Relaxed surfaces of V6WO12 (R-3)

Miller indices refer to the conventional cell with roughly a = 8.9 Å, c = 8.4 Å. A slab's termination, or an adsorbate's site, needn't be the most stable one. Unless it was free, the lattice is the bulk crystal's, which may come from another functional.

A (0001) slab (48 O, 24 V and 4 W atoms), relaxed in r2SCAN:
76
Lattice="8.9441 0 0 4.4721 7.7458 0 0 0 25.1071" pbc="T T F"
O 8.287 1.496 7.248
O 12.45 6.429 7.248
O 6.096 7.567 7.248
O 10.122 3.927 8
O 7.284 4.762 8
O 9.426 6.802 8
W 0 0 8.066
V 8.329 3.125 8.366
V 11.017 5.65 8.366
V 7.486 6.716 8.366
V 5.506 0.687 8.827
O 3.473 1.06 8.816
O 6.29 2.477 8.816
V 2.314 2.634 8.827
O 3.654 4.209 8.816
V 5.596 4.424 8.827
O 9.551 1.54 9.358
O 5.503 6.45 9.358
O 11.779 7.501 9.358
O 8.325 3.599 10.309
O 10.609 5.41 10.309
O 7.898 6.483 10.309
O 5.344 0.843 10.692
O 2.53 2.696 10.692
O 5.542 4.207 10.692
V 3.35 0.805 10.791
V 6.572 2.499 10.791
V 3.494 4.442 10.791
V 9.586 2.024 11.344
V 5.904 6.178 11.344
V 11.343 7.29 11.344
W 8.944 5.164 11.385
O 1.673 0.364 11.612
O 7.793 1.267 11.612
O 3.951 6.115 11.612
O 9.713 3.791 12.389
O 7.371 5.185 12.389
O 9.749 6.516 12.389
O 3.668 1.23 12.72
O 6.045 2.561 12.72
O 3.703 3.955 12.72
O 9.466 1.631 13.497
O 5.624 6.479 13.497
O 11.743 7.382 13.497
W 4.472 2.582 13.724
V 2.074 0.456 13.765
V 7.513 1.568 13.765
V 3.83 5.722 13.765
V 9.922 3.303 14.318
V 6.844 5.247 14.318
V 10.066 6.941 14.318
O 7.874 3.539 14.417
O 10.886 5.05 14.417
O 8.072 6.903 14.417
O 5.518 1.263 14.8
O 2.807 2.335 14.8
O 5.091 4.147 14.8
O 1.637 0.245 15.751
O 7.914 1.295 15.751
O 3.865 6.206 15.751
V 7.82 3.321 16.283
O 9.763 3.537 16.293
V 11.102 5.112 16.283
O 7.126 5.268 16.293
O 9.944 6.686 16.293
V 7.911 7.059 16.283
V 5.93 1.03 16.743
V 2.399 2.096 16.743
V 5.087 4.62 16.743
W 0 0 17.043
O 3.99 0.944 17.109
O 6.132 2.984 17.109
O 3.294 3.819 17.109
O 7.32 0.179 17.861
O 0.967 1.317 17.861
O 5.129 6.25 17.861

A (11-20) slab (36 O, 18 V and 3 W atoms), relaxed in r2SCAN:
57
Lattice="5.8575 0 0 -1.9424 7.3123 0 0 0 27.8287" pbc="T T F"
V 1.412 2.739 7.82
O 2.169 4.531 7.789
O 0.45 1.121 7.983
O 3.027 2.174 8.321
V 3.915 3.968 8.397
O -1.138 5.758 8.387
O 0.014 3.575 8.778
V 0.811 5.56 8.788
O 2.229 6.89 8.793
W 3.909 7.284 9.312
O 1.893 0.063 10.061
V 3.157 1.648 10.272
O 3.876 3.584 10.297
O 5.192 1.414 10.46
O 1.096 5.031 10.576
V -0.053 3.327 10.825
O 3.674 6.274 11.058
O 1.752 2.68 11.198
V 2.748 4.536 11.562
V 0.188 6.396 11.833
O 3.18 0.839 12.114
O -0.606 4.638 12.334
V 4.987 0.201 12.6
O 1.859 5.835 12.848
O -0.234 2.149 12.938
V 1.81 1.851 13.082
O 3.117 3.394 13.212
O -0.883 7.265 13.232
W -0.971 3.657 13.918
O 4.799 0.049 14.604
O 0.798 3.92 14.624
V 2.106 5.462 14.753
O 4.149 5.164 14.898
O 2.057 1.478 14.988
V -1.072 7.112 15.235
O 4.522 2.676 15.502
O 0.735 6.474 15.722
V 3.727 0.917 16.003
V 1.167 2.778 16.273
O 2.164 4.633 16.638
O 0.242 1.039 16.777
V 3.969 3.987 17.01
O 2.819 2.283 17.26
O -1.276 5.899 17.376
O 0.039 3.73 17.538
V 0.758 5.666 17.563
O 2.023 7.25 17.775
W 0.007 0.029 18.524
O 1.687 0.423 19.042
V 3.104 1.753 19.048
O 3.902 3.738 19.058
O 5.054 1.556 19.449
V 0 3.345 19.438
O 0.888 5.139 19.515
O 3.466 6.192 19.853
O 1.747 2.782 20.047
V 2.504 4.574 20.015
